Relaxed surfaces of Li2Te (P63/mmc)

Miller indices refer to the conventional cell with roughly a = 4.6 Å, c = 6.8 Å. A slab's termination, or an adsorbate's site, needn't be the most stable one. Unless it was free, the lattice is the bulk crystal's, which may come from another functional.

A (10-11) slab (40 Li and 20 Te atoms), relaxed in r2SCAN with the first 30 atoms held:
60
Lattice="8.2345 0 0 -2.5915 8.8681 0 0 0 31.5115" pbc="T T F"
Te 5.758 1.683 12.018
Te 4.462 6.117 12.018
Li 3.051 3.298 12.305
Li 1.756 7.732 12.305
Te 1.641 0.479 12.593
Te 0.345 4.914 12.593
Li 0.345 2.507 13.743
Li -0.951 6.941 13.743
Li 5.873 4.123 14.031
Li 4.577 8.557 14.031
Li 4.462 1.304 14.318
Li 3.166 5.738 14.318
Te 3.166 3.332 15.468
Te 1.871 7.766 15.468
Li 1.756 0.513 15.756
Li 0.46 4.947 15.756
Te 7.284 2.129 16.043
Te 5.988 6.563 16.043
Li 5.988 4.156 17.193
Li 4.692 8.59 17.193
Li 4.577 1.338 17.481
Li 3.281 5.772 17.481
Li 1.871 2.953 17.768
Li 0.575 7.387 17.768
Te 1.871 0.547 18.919
Te 0.575 4.981 18.919
Li 7.399 2.162 19.206
Li 6.103 6.596 19.206
Te 4.692 3.778 19.494
Te 3.396 8.212 19.494
Li 0.283 2.671 7.771
Li -0.99 6.875 7.786
Li 2.348 0.694 8.181
Te 7.994 0.016 8.323
Te 6.643 4.414 8.442
Li 5.441 2.023 8.94
Te 2.637 3.108 9.167
Li 4.132 5.428 9.23
Te 1.332 7.665 9.181
Li 0.78 5.058 9.843
Li 3.77 8.29 10.389
Li 0.302 1.803 10.564
Li -1.418 7.476 10.607
Li 3.446 0.999 10.705
Li 6.333 4.275 11.144
Li 4.117 1.185 20.367
Li -1.231 4.461 20.806
Li 1.913 3.657 20.947
Li 1.042 6.853 20.905
Li 4.088 6.038 21.123
Li 1.436 0.402 21.669
Li 6.318 0.032 22.282
Te -0.422 2.352 22.345
Te -1.707 6.663 22.331
Li 5.009 3.437 22.572
Te 3.808 1.047 23.069
Te 2.457 5.444 23.189
Li -0.132 4.766 23.33
Li 1.932 2.789 23.741
Li 0.614 7.454 23.726

A (10-11) slab (20 Li and 10 Te atoms), relaxed in r2SCAN with the first 15 atoms held:
30
Lattice="4.6195 0 0 2.3098 7.904 0 0 0 31.224" pbc="T T F"
Te 4.62 5.999 12.018
Li 2.31 3.854 12.305
Te 4.62 1.709 12.593
Li 2.31 1.034 13.743
Li 2.31 6.794 14.031
Li 4.62 4.649 14.318
Te 2.31 3.974 15.468
Li 4.62 1.829 15.756
Te 4.62 7.588 16.043
Li 2.31 6.913 17.193
Li 4.62 4.769 17.481
Li 2.31 2.624 17.768
Te 4.62 1.949 18.919
Li 4.62 7.708 19.206
Te 2.31 5.563 19.494
Li 2.303 0.785 7.744
Te 2.301 7.452 8.238
Li 4.618 2.215 8.355
Li 4.61 5.949 9.046
Te 2.311 3.344 9.097
Li 4.621 3.592 10.691
Li 2.311 1.14 10.865
Li 2.309 7.153 11.02
Li 2.312 3.076 20.907
Li 4.62 5.422 20.957
Li 4.624 1.238 21.708
Te 4.621 7.875 22.276
Li 2.307 6.104 22.722
Te 4.636 3.698 22.975
Li 2.322 2.344 23.688

A (0001) slab (16 Li and 8 Te atoms), relaxed in r2SCAN with the first 10 atoms held:
24
Lattice="4.6195 0 0 0 8.0012 0 0 0 27.8934" pbc="T T F"
Li 2.31 1.334 12.243
Te 0 2.667 12.243
Li 0 5.334 12.243
Te 2.31 6.668 12.243
Li 0 0 13.947
Li 2.31 4.001 13.947
Te 2.31 1.334 15.651
Li 0 2.667 15.651
Te 0 5.334 15.651
Li 2.31 6.668 15.651
Li 0 7.657 7.649
Li 0 2.685 8.2
Te 2.31 1.14 8.509
Te 0 5.259 8.854
Li 2.31 6.526 9.444
Li 2.31 3.706 10.127
Li 0 0.176 10.639
Li 2.31 3.825 17.254
Li 0 0.295 17.766
Li 0 5.476 18.449
Te 2.31 6.743 19.04
Te 0 2.861 19.384
Li 2.31 1.316 19.693
Li 2.31 4.345 20.244

A (10-10) slab (16 Li and 8 Te atoms), relaxed in r2SCAN with the first 10 atoms held:
24
Lattice="4.6195 0 0 0 6.8167 0 0 0 30.2625" pbc="T T F"
Li 0 1.704 12.464
Te 0 5.113 12.464
Te 2.31 1.704 13.798
Li 2.31 5.113 13.798
Li 0 0 15.131
Li 0 3.408 15.131
Li 2.31 1.704 16.465
Te 2.31 5.113 16.465
Te 0 1.704 17.798
Li 0 5.113 17.798
Li 0 3.622 7.987
Te 2.31 4.973 8.371
Li 2.31 0.819 8.534
Li 0 5.727 9.739
Te 0 1.616 9.79
Li 2.31 3.451 10.801
Li 2.31 6.785 11.503
Li 2.31 3.377 18.759
Li 2.31 0.043 19.462
Li 0 2.319 20.524
Te 0 5.024 20.472
Li 2.31 4.228 21.729
Te 2.31 1.564 21.891
Li 0 0.214 22.275
